Relaxed structures from a DFT study of these cases:
- a Ga vacancy with added 3 H near the interface of amorphous SiO2 on amorphous InGaZnO4 (model 2)
- a Ga vacancy near the interface of amorphous SiO2 on amorphous InGaZnO4 (model 2)

They can include metastable forms and reference structures, such as a clean host or a free molecule. Learned potentials proposed many of the starting structures, and made any amorphous part.

A periodic cell (Ga19H3In20O150Si35Zn20, charge +3, net moment 1 μB), relaxed in HSE06:
247
Lattice="11 0 0 0 11 0 0 0 26.7144" pbc="T T T"
O 1.284 6.975 0.021
In 10.895 9.238 0.049
Zn 8.905 1.24 0.183
O 6.892 1.445 0.211
Zn 10.64 3.519 0.537
O 7.132 3.961 0.571
O 6.621 6.909 0.662
Zn 5.793 0.09 0.901
O 6.774 9.469 0.883
O 9.657 10.685 1.012
Zn 2.748 7.744 1.126
Ga 2.482 10.622 1.056
O 9.854 8.002 1.363
Zn 10.985 6.442 1.623
O 9.447 2.488 1.735
Zn 2.325 2.689 1.65
O 3.954 6.423 1.72
O 4.151 0.092 1.784
O 1.49 9.211 1.77
O 0.942 4.2 1.875
O 9.078 5.487 1.963
O 1.551 0.974 2.078
In 8.504 9.339 2.245
Zn 10.456 0.884 2.436
In 7.907 3.583 2.595
In 5.758 6.758 2.562
O 3.37 3.455 3.042
O 1.327 6.818 3.025
In 2.868 5.434 3.202
O 7.446 7.807 3.386
O 6.582 2.233 3.47
Ga 4.471 10.359 3.47
O 6.846 5.232 3.631
Ga 1.531 8.595 3.591
O 8.864 10.934 3.591
In 0.217 3.733 3.738
Ga 8.63 6.225 3.678
O 3.456 8.845 3.745
O 6.271 10.354 3.756
Zn 4.734 2.517 4.013
Zn 1.839 0.806 4.085
O 0.171 1.772 4.261
O 9.297 4.209 4.276
Ga 7.293 0.817 4.426
O 4.471 6.356 4.412
O 3.744 0.737 4.48
O 0.844 10.054 4.556
O 9.826 7.037 4.741
Zn 6.86 8.838 5.019
Zn 10.073 0.244 5.148
O 1.537 4.729 5.162
Ga 5.808 5.233 5.276
Ga 3.688 7.815 5.433
O 1.766 7.871 5.563
O 8.573 1.441 5.731
O 4.61 3.785 5.655
O 5.02 9.105 5.97
In 0.227 6.436 6.075
O 6.662 6.734 6.147
O 6.084 1.095 6.192
In 9.106 3.36 6.187
Ga 2.811 3.795 6.228
O 8.129 9.673 6.224
O 7.13 4.215 6.403
Ga 1.064 9.549 6.414
In 4.23 0.206 6.498
O 2.499 1.984 6.53
O 0.024 0.069 6.89
O 3.94 6.805 7.035
O 9.543 5.285 7.112
Zn 6.041 2.816 7.172
O 2.644 10.033 7.239
Zn 7.745 0.4 7.262
Ga 7.761 5.806 7.312
Zn 5.586 7.825 7.356
O 10.824 8.422 7.447
Ga 0.931 1.545 7.455
O 10.704 2.921 7.528
Ga 9.015 8.843 7.552
O 2.802 4.331 7.997
O 0.945 6.144 8.147
Ga 2.894 6.178 8.386
O 8.206 7.394 8.374
Zn 10.868 4.573 8.505
O 4.684 0.325 8.602
O 7.607 1.933 8.571
O 8.391 10.07 8.866
Zn 3.3 2.714 8.964
O 5.219 3.169 9.014
O 1.782 1.518 9.134
O 7.189 5.227 9.072
In 3.441 9.7 9.126
Ga 0.558 7.831 9.195
O 5.432 8.423 9.208
O 2.455 7.81 9.354
H 5.114 7.575 9.587
In 5.949 1.304 9.933
Ga 8.741 2.628 9.864
Ga 5.63 4.748 9.91
O 4.237 6.007 9.883
Ga 8.666 6.176 9.852
O 9.522 4.363 10.144
O 0.486 9.548 10.071
Zn 9.867 10.561 10.068
O 10.11 1.473 10.199
O 10.255 7.076 10.3
In 7.223 8.983 10.279
Ga 0.855 1.784 10.654
O 3.453 2.551 11.093
O 3.4 10.14 11.105
O 7.758 7.118 11.215
O 7.573 2.14 11.261
O 6.232 10.582 11.263
O 0.99 3.536 11.369
O 4.473 1.879 11.527
Ga 3.614 6.852 11.457
H 1.895 3.774 11.618
O 8.811 9.736 11.63
O 5.884 4.722 11.76
In 1.548 9.678 11.831
Zn 10.472 4.663 11.938
O 1.026 0.788 12.171
H 4.309 4.721 12.161
O 2.154 7.612 12.153
O 5.085 7.777 12.171
In 9.57 7.905 12.299
O 3.43 5.126 12.423
In 7.708 0.373 12.572
Zn 6.936 3.373 12.689
In 4.615 9.785 12.698
In 6.641 6.417 12.903
O 10.498 6.21 12.985
O 8.006 4.753 13.627
Zn 1.079 6.971 13.613
O 0.306 8.938 13.556
O 6.449 1.825 13.679
O 10.268 3.472 13.706
O 9.318 0.69 13.806
In 0.591 1.931 13.776
O 2.626 10.097 13.803
O 8.094 7.65 13.889
O 5.868 10.457 14.164
In 3.424 5.05 14.464
O 2.336 3.018 14.556
O 5.286 6.156 14.562
Si 1.291 9.749 14.605
Si 9.108 4.134 14.672
Si 5.825 0.925 14.867
O 0.385 0.069 15.064
O 2.119 6.448 15.232
Si 9.688 10.958 15.182
O 4.323 1.383 15.305
Si 8.167 8.145 15.432
O 8.994 9.535 15.378
O 8.281 3.028 15.511
Si 3.254 2.457 15.792
O 9.842 5.027 15.819
O 4.046 8.114 15.819
Si 5.353 7.167 15.865
O 6.614 8.141 15.914
O 1.506 8.889 15.944
O 6.755 1.025 16.191
O 4.071 3.897 16.164
Si 2.542 7.695 16.248
O 9.371 0.851 16.464
O 8.908 7.257 16.532
Si 8.105 1.84 16.582
O 2.337 1.988 16.986
O 5.228 6.123 17.094
Si 9.402 5.859 17.154
Si 4.785 4.636 17.511
O 2.518 7.348 17.788
O 6.016 3.741 17.938
O 8.242 5.073 17.957
O 8.153 2.406 18.079
O 10.573 6.183 18.208
O 0.467 0.699 18.268
Si 1.74 1.694 18.465
Si 7.506 3.785 18.597
O 3.659 4.674 18.626
O 1.28 3.077 19.15
O 2.892 0.944 19.319
O 9.844 9.656 19.284
Si 2.578 7.79 19.354
O 3.049 9.311 19.548
Si 10.764 10.981 19.546
Si 10.848 6.485 19.791
O 1.122 7.462 19.931
O 3.633 6.854 20.107
O 7.471 3.81 20.194
Si 3.778 5.259 20.153
O 9.842 1.059 20.331
Si 2.606 10.676 20.305
O 0.102 5.039 20.488
O 9.671 7.339 20.507
O 1.014 10.594 20.511
Si 1.195 3.843 20.582
Si 9.273 8.904 20.646
O 5.24 5.007 20.688
O 2.618 4.516 20.967
O 7.683 8.966 20.976
Si 6.523 4.366 21.389
O 0.914 2.717 21.697
O 3.306 10.923 21.718
Si 9.333 0.533 21.781
O 9.824 9.938 21.831
O 7.717 0.468 21.852
O 7.285 5.512 22.192
O 5.586 9.833 22.202
Si 7.178 9.955 22.183
O 5.972 3.158 22.3
O 9.947 1.487 22.923
Si 4.379 10.648 22.88
Si 0.375 2.228 23.127
O 9.557 5.005 23.354
O 8.799 7.412 23.354
O 4.981 1.014 23.498
Si 8.204 5.903 23.455
Si 5.357 2.568 23.648
O 7.757 9.702 23.687
O 1.296 1.205 23.997
O 0.408 3.49 24.125
O 3.715 9.796 24.077
O 3.965 3.284 24.15
O 0.886 6.008 24.326
Si 10.712 4.896 24.444
Si 8.815 8.673 24.363
O 6.454 2.829 24.818
O 7.441 5.641 24.823
O 10.23 9.225 24.837
O 3.14 7.335 24.887
Si 3.93 8.71 25.243
Si 2.015 6.311 25.439
O 5.524 8.433 25.401
Si 1.104 1.298 25.607
Si 3.43 3.467 25.654
O 8.117 8.159 25.769
O 2.753 4.904 25.869
O 10.131 4.919 25.988
O 10.688 1.872 26.129
O 2.309 2.351 26.202
O 1.398 10.847 26.255
Si 6.285 2.889 26.422
Si 6.682 8.271 26.493
O 4.673 3.126 26.68
In 8.231 5.71 26.684
O 3.468 9.226 26.702

A periodic cell (Ga19H3In20O150Si35Zn20, charge +2), relaxed in HSE06:
247
Lattice="11 0 0 0 11 0 0 0 26.7144" pbc="T T T"
In 8.36 5.75 0.035
O 3.515 9.128 0.008
Zn 9.021 1.181 0.191
O 6.969 1.464 0.159
Zn 10.723 3.543 0.6
O 7.215 3.965 0.579
O 6.692 6.906 0.701
Zn 5.856 0.121 0.832
O 6.796 9.463 0.888
O 9.764 10.569 0.949
Ga 2.558 10.551 1.048
Zn 2.725 7.615 1.124
O 9.806 7.858 1.28
Zn 2.378 2.596 1.699
O 3.979 6.316 1.701
O 4.244 0.031 1.768
O 9.531 2.427 1.776
O 1.524 9.172 1.767
O 1.013 4.098 2.025
O 1.662 0.877 2.138
O 9.065 5.375 2.068
In 8.532 9.231 2.182
Zn 10.742 6.561 2.297
Zn 10.605 0.761 2.366
In 7.918 3.481 2.588
In 5.762 6.678 2.569
O 3.498 3.364 3.022
O 1.493 6.842 2.98
In 2.865 5.295 3.153
O 6.613 2.078 3.401
O 7.474 7.696 3.431
Ga 4.558 10.331 3.459
O 8.95 10.814 3.478
Ga 1.681 8.611 3.577
O 6.783 5.124 3.683
In 0.096 3.618 3.804
Ga 8.504 6.045 3.797
O 3.561 8.816 3.776
O 6.329 10.233 3.876
Zn 4.816 2.45 4.064
Zn 1.938 0.842 4.219
O 0.179 1.649 4.234
Ga 7.44 0.679 4.268
O 9.185 4.077 4.397
O 4.465 6.3 4.4
O 10.062 6.77 4.424
O 3.87 0.669 4.53
O 0.892 10.004 4.539
Zn 10.084 0.15 5.096
O 1.525 4.667 5.146
Zn 6.875 8.691 5.133
Ga 5.735 5.225 5.364
Ga 3.735 7.716 5.466
O 8.563 1.354 5.608
O 1.825 7.807 5.574
O 4.585 3.709 5.66
In 0.291 6.341 6.035
O 5.003 9.002 6.107
O 8.28 9.603 6.126
Ga 2.787 3.678 6.193
O 6.662 6.796 6.186
O 2.34 1.889 6.298
In 8.977 3.253 6.374
Ga 1.067 9.492 6.352
In 4.332 0.053 6.55
O 6.1 1.036 6.484
O 7.046 4.288 6.46
O 10.953 10.983 6.892
O 4.019 6.548 6.996
O 9.57 5.322 7.094
Zn 7.834 0.406 7.242
O 2.579 10.116 7.16
Ga 0.878 1.494 7.342
Zn 6.087 2.798 7.295
Ga 7.769 5.851 7.338
O 10.907 8.351 7.425
O 10.783 2.941 7.484
Ga 9.112 8.868 7.529
Zn 5.471 7.753 7.585
O 2.792 4.098 8.001
O 8.03 2.297 8.171
O 1.069 6.085 8.162
Ga 2.973 5.964 8.374
O 8.305 7.442 8.386
Zn 10.934 4.55 8.507
O 4.306 0.619 8.716
O 8.492 10.149 8.775
Zn 3.347 2.537 9.02
O 1.668 1.324 9.107
O 5.337 3.152 9.099
O 7.231 5.314 9.114
Ga 0.725 7.782 9.132
O 2.613 7.955 9.122
In 2.736 10.286 9.192
O 5.494 8.397 9.355
Ga 8.691 2.745 9.791
Ga 8.793 6.248 9.829
Ga 5.653 4.793 9.876
O 4.156 5.887 9.887
O 0.718 9.667 10.012
Zn 9.957 10.579 9.995
O 9.562 4.446 10.106
In 7.27 9.018 10.201
In 5.57 1.333 10.269
O 9.989 1.517 10.324
O 10.407 7.188 10.269
Ga 4.062 7.879 10.474
Ga 0.75 1.871 10.6
O 1.024 3.658 10.992
O 3.849 2.256 11.079
O 7.452 2.273 11.117
O 3.474 9.708 11.133
O 6.383 10.678 11.125
O 7.953 7.17 11.217
O 8.932 9.753 11.527
H 1.777 3.877 11.586
H 3.351 1.753 11.73
O 2.67 7.025 11.661
O 5.815 4.799 11.776
Zn 10.537 4.639 11.884
In 1.544 9.805 11.958
O 1.133 0.911 12.11
O 5.172 7.668 12.154
In 9.773 7.93 12.311
In 7.84 0.436 12.378
In 4.054 5.689 12.54
Zn 6.826 3.364 12.702
O 2.424 7.844 12.827
O 10.679 6.186 12.921
In 6.918 6.455 12.863
O 2.385 4.665 13.048
In 4.237 9.175 13.348
O 0.149 9.148 13.449
O 6.411 1.675 13.488
O 8.028 4.714 13.503
O 10.25 3.443 13.647
H 2.419 3.909 13.694
O 9.338 0.676 13.815
In 0.412 1.743 13.865
O 8.301 7.633 13.891
O 2.44 10.222 13.948
Zn 1.16 6.051 14.027
O 5.664 10.352 14.159
O 5.362 6.05 14.252
O 2.042 2.693 14.613
Si 9.087 4.111 14.601
Si 5.706 0.859 14.727
Si 1.106 9.675 14.673
O 4.247 1.415 15.102
Si 9.557 10.945 15.253
O 0.234 10.954 15.252
O 8.203 3.038 15.421
O 3.933 7.962 15.385
Si 8.097 8.121 15.42
O 8.761 9.589 15.444
Si 5.253 6.988 15.581
Si 3.167 2.434 15.74
O 9.754 5.069 15.736
O 2.011 6.169 15.656
O 6.501 8.002 15.677
O 1.392 8.698 15.883
O 6.658 1.031 16.04
O 3.954 3.798 16.126
Si 2.505 7.556 16.215
O 9.246 0.91 16.474
Si 7.954 1.872 16.516
O 8.809 7.284 16.573
O 5.112 6.058 16.858
O 2.442 1.846 17.035
Si 9.319 5.854 17.116
Si 4.601 4.605 17.364
O 2.895 7.689 17.748
O 5.863 3.815 17.949
O 8.148 5.057 17.874
O 7.953 2.422 18.013
O 10.494 6.137 18.169
O 0.501 0.688 18.303
Si 1.786 1.685 18.484
Si 7.356 3.82 18.552
O 3.577 4.818 18.573
O 1.289 3.078 19.135
Si 2.667 7.89 19.333
O 9.864 9.681 19.303
O 2.899 0.994 19.439
Si 10.79 10.998 19.581
Si 10.886 6.512 19.709
O 1.137 7.522 19.658
O 3.113 9.374 19.732
Si 3.778 5.301 20.115
O 7.434 3.847 20.153
O 3.584 6.891 20.178
O 9.853 1.075 20.354
Si 2.614 10.738 20.425
O 0.202 5.102 20.451
O 9.743 7.361 20.498
Si 1.242 3.856 20.561
O 1.017 10.622 20.583
O 5.25 5.074 20.653
Si 9.301 8.913 20.657
O 2.683 4.479 20.953
O 7.707 8.973 20.987
Si 6.502 4.39 21.368
O 0.918 2.756 21.699
O 3.295 0.014 21.844
Si 9.363 0.539 21.805
O 7.748 0.481 21.881
O 9.84 9.939 21.852
O 7.281 5.473 22.245
O 5.602 9.887 22.211
Si 7.199 9.967 22.193
O 5.929 3.172 22.261
O 10 1.475 22.949
Si 4.418 10.697 22.942
Si 0.423 2.234 23.135
O 8.793 7.395 23.35
O 9.573 4.986 23.385
Si 8.218 5.88 23.494
O 5.041 1.048 23.572
Si 5.38 2.616 23.651
O 7.776 9.695 23.693
O 1.358 1.223 24.012
O 0.442 3.481 24.148
O 3.789 9.834 24.147
O 3.993 3.332 24.166
O 0.919 5.997 24.261
Si 8.84 8.659 24.355
Si 10.749 4.888 24.457
O 6.508 2.903 24.788
O 3.23 7.32 24.762
O 10.271 9.181 24.808
O 7.511 5.652 24.898
Si 3.983 8.677 25.245
Si 2.056 6.365 25.346
O 5.575 8.392 25.402
Si 1.191 1.302 25.628
Si 3.474 3.522 25.678
O 8.154 8.175 25.778
O 2.762 4.956 25.872
O 10.207 4.907 26.014
O 10.787 1.876 26.187
O 2.381 2.377 26.23
O 1.501 10.844 26.252
Si 6.36 2.929 26.397
Si 6.72 8.249 26.503
O 1.327 7.156 26.557
O 4.748 3.183 26.669
In 0.01 9.055 26.711

A periodic cell (Ga19H3In20O150Si35Zn20, charge +1, net moment 1 μB), relaxed in HSE06:
247
Lattice="11 0 0 0 11 0 0 0 26.7144" pbc="T T T"
In 8.318 5.769 0.091
In 10.956 9.058 0.054
Zn 8.976 1.186 0.207
O 6.921 1.47 0.175
Zn 10.677 3.547 0.642
O 7.172 3.967 0.594
O 6.622 6.925 0.692
Zn 5.824 0.144 0.905
O 6.754 9.481 0.898
Ga 2.511 10.543 1.036
O 9.699 10.576 0.983
Zn 2.686 7.622 1.156
O 9.726 7.875 1.324
Zn 2.322 2.588 1.736
O 3.928 6.301 1.71
O 4.182 0.025 1.777
O 9.473 2.422 1.782
O 1.475 9.176 1.779
O 1.583 0.866 2.097
O 0.96 4.069 2.07
O 9.017 5.366 2.088
In 8.459 9.274 2.245
Zn 10.665 6.576 2.348
Zn 10.501 0.77 2.424
In 7.871 3.455 2.621
In 5.705 6.669 2.578
O 1.447 6.832 2.942
O 3.484 3.358 3.008
In 2.809 5.279 3.177
O 7.425 7.674 3.425
O 6.572 2.072 3.456
Ga 4.523 10.287 3.458
Ga 1.633 8.574 3.607
O 8.901 10.85 3.553
O 6.731 5.1 3.661
O 3.524 8.765 3.712
Ga 8.452 6.016 3.829
O 6.315 10.25 3.782
In 0.056 3.61 3.872
Zn 1.876 0.719 4.098
Zn 4.762 2.426 4.078
O 0.192 1.631 4.261
Ga 7.343 0.703 4.442
O 9.13 4.059 4.416
O 4.413 6.257 4.421
O 10.021 6.739 4.431
O 3.778 0.633 4.501
O 0.895 9.978 4.59
O 1.52 4.643 5.122
Zn 6.842 8.714 5.074
Zn 10.077 0.144 5.16
Ga 5.714 5.16 5.34
Ga 3.691 7.701 5.458
O 1.782 7.773 5.54
O 8.595 1.359 5.706
O 4.533 3.691 5.675
O 4.992 9.008 5.958
In 0.183 6.358 6.114
O 6.657 6.725 6.11
O 8.237 9.583 6.101
Ga 2.741 3.68 6.194
O 6.101 0.996 6.29
O 6.996 4.218 6.449
Ga 1.086 9.445 6.44
In 4.261 0.051 6.507
In 8.986 3.268 6.461
O 2.542 1.849 6.573
O 0.032 10.958 6.91
O 9.501 5.303 7.132
O 3.972 6.662 7.054
Zn 7.795 0.383 7.293
Zn 6.09 2.723 7.337
O 10.919 2.988 7.26
Ga 7.713 5.8 7.336
O 2.673 9.854 7.297
Zn 5.573 7.738 7.443
O 10.809 8.293 7.374
Ga 0.902 1.45 7.457
Ga 9.018 8.819 7.53
O 2.679 4.167 8.002
O 1.095 6.162 8.091
O 7.887 2.264 8.241
O 8.157 7.42 8.398
Zn 0.536 4.324 8.507
Ga 3.012 6.027 8.457
O 4.443 0.527 8.619
Zn 3.367 2.357 8.643
O 8.388 10.114 8.757
O 5.43 8.68 9.03
O 1.683 1.559 9.146
O 7.133 5.223 9.06
O 5.215 3.018 9.196
Ga 0.589 7.698 9.192
In 3.546 9.559 9.165
O 2.535 7.623 9.66
O 10.012 1.465 9.903
Ga 8.577 2.558 9.909
O 4.187 5.732 9.92
Ga 8.683 6.031 9.862
O 0.482 9.431 9.94
Ga 5.655 4.645 10.031
Zn 9.895 10.555 9.988
In 7.173 8.823 10.095
O 10.282 6.924 10.222
In 5.523 1.152 10.28
O 0.287 3.934 10.453
Ga 0.67 2.033 10.585
O 9.099 4.25 10.564
O 3.4 10.449 11.014
O 7.851 7.08 11.168
O 6.153 10.378 11.213
O 7.411 1.874 11.272
Ga 3.579 6.918 11.311
O 8.821 9.619 11.464
In 1.496 9.935 11.677
H 3.508 2.307 11.839
O 2.117 2.84 11.798
O 6.118 4.648 11.821
O 0.517 0.775 11.934
O 4.44 1.92 11.9
H 2.237 3.809 11.857
O 5.195 7.737 11.945
Zn 10.273 4.584 12.225
In 9.686 7.849 12.23
O 2.872 5.551 12.436
O 2.69 8.257 12.436
In 7.648 0.04 12.483
In 4.483 9.62 12.6
H 4.947 2.171 12.74
In 6.632 6.435 12.743
Zn 7.171 3.298 12.776
O 10.784 6.271 12.912
Zn 1.5 6.893 13.308
O 0.288 9.065 13.296
In 1.267 1.793 13.567
O 8.547 4.379 13.628
O 10.73 3.173 13.834
O 8.178 7.432 13.807
O 2.235 10.813 13.801
O 5.91 2.336 13.881
O 5.733 10.721 13.908
O 8.696 0.374 14.112
In 3.585 5.022 14.252
O 2.672 3.085 14.531
O 5.399 6.147 14.479
Si 1.075 9.886 14.473
Si 9.536 3.765 14.785
Si 5.674 1.066 14.852
O 0.068 10.99 15.118
O 2.3 6.42 15.177
Si 9.47 10.694 15.324
Si 8.242 7.848 15.374
O 9.228 9.107 15.472
O 4.224 1.245 15.59
O 4.141 8.21 15.607
O 1.594 8.908 15.631
O 8.662 2.739 15.673
Si 5.406 7.214 15.738
O 6.693 8.158 15.766
Si 3.379 2.561 15.897
O 10.186 4.763 15.914
Si 2.631 7.755 16.044
O 6.67 1.075 16.117
O 4.266 3.945 16.185
O 8.694 6.75 16.44
O 9.079 0.369 16.728
Si 8.077 1.621 16.676
O 2.299 2.288 17.022
O 5.245 6.261 17.032
Si 9.584 5.617 17.159
Si 4.905 4.755 17.481
O 2.609 7.581 17.629
O 6.198 3.977 17.938
O 8.672 4.725 18.139
O 10.661 6.309 18.147
O 7.975 2.183 18.18
O 0.473 0.891 18.26
Si 1.752 1.878 18.479
O 3.785 4.742 18.616
Si 7.6 3.665 18.678
O 1.294 3.222 19.23
Si 2.662 7.937 19.204
O 2.913 1.095 19.305
O 9.877 9.799 19.266
Si 10.794 0.123 19.518
O 3.116 9.457 19.47
Si 10.934 6.624 19.726
O 1.214 7.597 19.807
O 3.715 6.99 19.957
Si 3.863 5.4 20.108
O 7.447 3.736 20.272
Si 2.652 10.792 20.256
O 9.892 1.181 20.356
O 0.177 5.216 20.506
O 9.762 7.475 20.46
O 1.059 10.704 20.456
Si 1.26 4.015 20.639
Si 9.336 9.026 20.622
O 5.312 5.171 20.705
O 2.696 4.697 20.956
O 7.747 9.071 20.969
Si 6.505 4.383 21.422
O 3.348 10.979 21.687
Si 9.402 0.625 21.8
O 0.995 2.907 21.782
O 9.894 10.033 21.822
O 7.787 0.555 21.897
O 5.644 9.934 22.205
Si 7.238 10.036 22.195
O 5.831 3.204 22.29
O 7.303 5.45 22.292
O 10.033 1.57 22.936
Si 4.394 10.694 22.878
Si 0.454 2.314 23.176
O 9.576 4.992 23.433
O 8.771 7.404 23.375
O 4.939 1.063 23.54
Si 8.221 5.883 23.541
Si 5.297 2.623 23.675
O 7.816 9.738 23.684
O 1.359 1.262 24.03
O 3.745 9.805 24.055
O 3.919 3.341 24.199
O 0.455 3.518 24.234
O 0.894 6.031 24.283
Si 8.826 8.671 24.379
Si 10.739 4.919 24.521
O 6.437 2.889 24.802
O 3.218 7.319 24.759
O 10.259 9.171 24.844
O 7.505 5.654 24.938
Si 3.947 8.699 25.217
Si 2.035 6.392 25.368
O 5.545 8.447 25.39
Si 1.148 1.316 25.65
Si 3.419 3.537 25.718
O 8.107 8.204 25.784
O 2.721 4.977 25.902
O 10.188 4.94 26.067
O 10.735 1.883 26.19
O 1.453 10.85 26.243
O 2.33 2.392 26.267
Si 6.312 2.934 26.417
Si 6.674 8.277 26.51
O 1.303 7.188 26.565
O 4.703 3.196 26.691
O 3.462 9.146 26.688

A periodic cell (Ga19H3In20O150Si35Zn20), relaxed in HSE06:
247
Lattice="11 0 0 0 11 0 0 0 26.7144" pbc="T T T"
O 3.484 9.124 0.038
In 8.317 5.715 0.055
In 10.992 9.074 0.092
Zn 9.011 1.188 0.233
O 6.952 1.424 0.167
Zn 10.704 3.554 0.65
O 7.213 3.918 0.556
O 6.647 6.882 0.702
Zn 5.871 0.109 0.941
O 6.813 9.452 0.912
O 9.744 10.593 1.009
Ga 2.541 10.556 1.106
Zn 2.688 7.612 1.205
O 9.781 7.912 1.368
O 3.969 6.313 1.731
O 4.231 0.017 1.806
O 9.501 2.43 1.775
Zn 2.346 2.605 1.774
O 1.493 9.191 1.821
O 0.99 4.091 2.061
O 9.043 5.374 2.055
O 1.642 0.885 2.165
In 8.507 9.29 2.29
Zn 10.713 6.596 2.364
Zn 10.555 0.792 2.459
In 7.906 3.467 2.624
In 5.743 6.695 2.601
O 3.53 3.391 3.01
O 1.504 6.862 2.965
In 2.862 5.309 3.225
O 6.608 2.08 3.446
O 7.472 7.689 3.44
Ga 4.572 10.307 3.502
O 8.938 10.878 3.571
O 6.763 5.119 3.655
Ga 1.662 8.612 3.656
Ga 8.502 6.023 3.818
O 3.556 8.797 3.753
O 6.37 10.256 3.799
In 0.093 3.66 3.875
Zn 4.808 2.457 4.083
Zn 1.925 0.838 4.267
O 0.186 1.679 4.254
O 9.159 4.092 4.393
O 4.45 6.298 4.438
O 10.083 6.753 4.401
O 3.866 0.668 4.527
Ga 7.376 0.733 4.474
O 0.942 10.035 4.636
O 1.553 4.676 5.14
Zn 6.897 8.736 5.12
Zn 10.098 0.168 5.184
Ga 5.744 5.197 5.348
Ga 3.739 7.753 5.485
O 1.815 7.81 5.575
O 8.646 1.424 5.704
O 4.557 3.717 5.673
O 5.035 9.058 6.004
In 0.229 6.379 6.135
O 6.666 6.802 6.097
O 8.308 9.647 6.113
Ga 2.768 3.665 6.217
O 6.17 1.04 6.283
O 2.397 1.85 6.334
O 7.043 4.279 6.414
In 4.321 0.113 6.55
In 9.048 3.327 6.48
Ga 1.125 9.515 6.48
O 0.029 0.014 6.95
O 9.532 5.375 7.004
O 4.014 6.693 7.056
Zn 7.859 0.478 7.318
Zn 6.131 2.788 7.305
Ga 7.773 5.888 7.276
O 2.711 9.936 7.31
Ga 0.933 1.516 7.449
O 10.878 8.373 7.437
O 10.91 3.045 7.463
Zn 5.607 7.779 7.506
Ga 9.075 8.913 7.568
O 2.705 4.157 8.008
O 8.01 2.354 8.216
O 1.08 6.171 8.157
O 8.26 7.475 8.35
Ga 2.981 6.061 8.4
O 4.5 0.578 8.637
Zn 0.601 4.342 8.748
O 8.405 10.198 8.793
O 7.11 5.409 8.968
O 1.696 1.521 9.143
Zn 3.358 2.569 9.09
O 5.304 3.133 9.067
O 5.466 8.741 9.087
Ga 0.624 7.822 9.225
In 3.593 9.688 9.197
O 2.556 7.759 9.562
Ga 8.664 6.204 9.832
Ga 8.596 2.772 9.903
Ga 5.667 4.76 9.895
O 4.11 5.765 9.875
O 0.508 9.583 10.018
Zn 9.893 10.642 10.002
In 5.55 1.276 10.312
O 9.957 1.564 10.282
O 9.237 4.46 10.338
O 10.316 7.076 10.272
In 7.123 9.027 10.252
Ga 0.699 2.081 10.574
O 0.93 3.9 10.687
O 7.35 2.102 11.143
O 3.836 2.211 11.126
O 3.46 10.428 11.118
Ga 3.58 7.031 11.181
O 7.85 7.24 11.173
H 3.306 1.46 11.433
O 6.186 10.569 11.379
O 8.835 9.804 11.535
O 6.156 4.798 11.625
H 2.348 4.805 11.715
Zn 10.525 4.743 11.827
In 1.542 9.997 11.761
O 5.152 7.755 11.956
O 1.058 1.09 12.077
O 2.713 5.522 12.273
In 9.641 7.97 12.255
O 2.551 8.115 12.329
In 7.825 0.434 12.444
H 4.191 3.04 12.622
In 6.694 6.427 12.771
In 4.423 9.565 12.786
Zn 6.576 3.376 12.898
O 10.646 6.294 12.916
Zn 1.369 6.896 13.273
O 0.239 9.144 13.34
O 4.61 3.416 13.423
O 10.201 3.488 13.607
O 6.517 1.556 13.662
O 7.873 4.72 13.735
O 9.392 0.689 13.835
O 8.137 7.624 13.839
O 2.509 10.356 13.819
In 0.451 1.871 13.85
In 3.585 4.968 14.154
O 5.589 10.27 14.302
O 5.3 6.254 14.413
Si 1.213 9.75 14.514
O 2.12 2.848 14.618
Si 9.049 4.073 14.629
Si 5.742 0.764 14.864
O 2.269 6.324 15.061
Si 9.663 10.913 15.223
O 0.335 10.989 15.194
O 4.308 1.366 15.339
Si 8.168 8.086 15.383
O 8.949 9.5 15.357
O 8.291 2.909 15.477
Si 3.194 2.429 15.745
O 1.437 8.698 15.704
O 9.805 4.926 15.81
Si 5.333 7.166 15.761
O 4.037 8.136 15.751
O 6.634 8.079 15.909
O 3.941 3.897 16.124
Si 2.543 7.584 16.065
O 6.704 0.919 16.186
O 9.297 0.763 16.526
O 8.938 7.212 16.485
Si 8.03 1.761 16.566
O 5.159 6.096 16.971
O 2.411 1.961 17.058
Si 9.366 5.795 17.106
Si 4.693 4.619 17.403
O 2.461 7.319 17.641
O 5.937 3.74 17.863
O 8.173 5.053 17.913
O 8.051 2.377 18.055
O 10.51 6.093 18.206
O 0.491 0.704 18.306
Si 1.777 1.696 18.495
Si 7.412 3.773 18.534
O 3.661 4.678 18.618
O 1.296 3.071 19.192
Si 2.538 7.78 19.19
O 9.837 9.664 19.304
O 2.893 0.95 19.411
O 2.986 9.311 19.404
Si 10.777 10.977 19.562
Si 10.832 6.454 19.757
O 1.099 7.445 19.815
O 3.607 6.894 19.99
O 7.376 3.822 20.141
Si 3.784 5.306 20.112
Si 2.601 10.616 20.29
O 9.87 1.052 20.372
O 0.118 5.04 20.512
O 9.683 7.331 20.505
O 1.012 10.546 20.53
Si 1.227 3.855 20.608
O 5.233 5.132 20.728
Si 9.293 8.895 20.665
O 2.641 4.566 20.963
O 7.708 8.967 21.021
Si 6.492 4.39 21.376
O 0.974 2.735 21.744
O 3.318 10.737 21.711
Si 9.387 0.515 21.826
O 7.771 0.463 21.92
O 9.857 9.914 21.856
O 7.324 5.448 22.234
Si 7.23 9.948 22.248
O 5.898 3.184 22.269
O 5.641 9.833 22.283
Si 4.385 10.619 22.906
O 10.027 1.459 22.959
Si 0.447 2.22 23.173
O 4.905 1.052 23.433
O 9.599 4.975 23.394
O 8.798 7.374 23.38
Si 8.235 5.852 23.505
Si 5.32 2.59 23.635
O 7.825 9.685 23.737
O 1.368 1.205 24.049
O 3.961 3.329 24.182
O 0.458 3.477 24.166
O 3.766 9.817 24.155
O 0.927 5.991 24.296
Si 8.857 8.623 24.409
Si 10.759 4.88 24.488
O 6.458 2.797 24.776
O 3.233 7.313 24.796
O 7.506 5.596 24.89
O 10.283 9.138 24.876
Si 3.969 8.681 25.286
Si 2.055 6.368 25.394
O 5.569 8.424 25.432
Si 1.182 1.297 25.672
Si 3.458 3.513 25.706
O 8.141 8.118 25.801
O 2.762 4.952 25.901
O 10.193 4.897 26.027
O 10.772 1.883 26.192
O 2.367 2.375 26.252
O 1.488 10.843 26.293
Si 6.345 2.879 26.394
Si 6.712 8.242 26.538
O 1.32 7.155 26.593
O 4.743 3.164 26.671
